Relaxed crystal structures

K2LiAl3F12 (R-3m), relaxed in r2SCAN:
{"group": "R-3m", "cell": {"a": 6.922, "c": 16.923}, "sites": [["K", "6c", 0, 0, 0.363], ["Li", "3a", 0, 0, 0], ["Al", "9d", 0.5, 0, 0.5], ["F", "18h", 0.1266, 0.8734, 0.1808], ["F", "18h", 0.8563, 0.1437, 0.0643]]}

AlF3 (Fd-3m), no spin, relaxed in r2SCAN:
{"group": "Fd-3m", "origin": 2, "cell": {"a": 9.634}, "sites": [["Al", "16c", 0, 0, 0], ["F", "48f", 0.3119, 0.125, 0.125]]}

KMgAlF6 (F-43m), relaxed in r2SCAN:
{"group": "F-43m", "cell": {"a": 7.637}, "sites": [["K", "4c", 0.25, 0.25, 0.25], ["Mg", "4b", 0.5, 0.5, 0.5], ["Al", "4a", 0, 0, 0], ["F", "24f", 0.2381, 0, 0]]}

KBe2AlF8 (C2/m), relaxed in r2SCAN:
{"group": "C2/m", "cell": {"a": 7.987, "b": 5.07, "c": 7.661, "beta": 94.37}, "sites": [["K", "2c", 0, 0, 0.5], ["Al", "2a", 0, 0, 0], ["Be", "4i", 0.3669, 0, 0.2023], ["F", "4i", 0.221, 0, 0.0544], ["F", "4i", 0.3158, 0, 0.3836], ["F", "8j", 0.477, 0.2508, 0.1657]]}

RbKLiAlF6 (F-43m), relaxed in r2SCAN:
{"group": "F-43m", "cell": {"a": 7.953}, "sites": [["K", "4c", 0.25, 0.25, 0.25], ["Rb", "4d", 0.75, 0.75, 0.75], ["Li", "4b", 0.5, 0.5, 0.5], ["Al", "4a", 0, 0, 0], ["F", "24f", 0.2298, 0, 0]]}

KLi2AlF6 (P312), relaxed in r2SCAN:
{"group": "P312", "cell": {"a": 4.961, "c": 6.112}, "sites": [["Al", "1a", 0, 0, 0], ["Li", "1c", "1/3", "2/3", 0], ["Li", "1e", "2/3", "1/3", 0], ["K", "1d", "1/3", "2/3", 0.5], ["F", "6l", 0.3034, -0.0024, 0.1634]]}
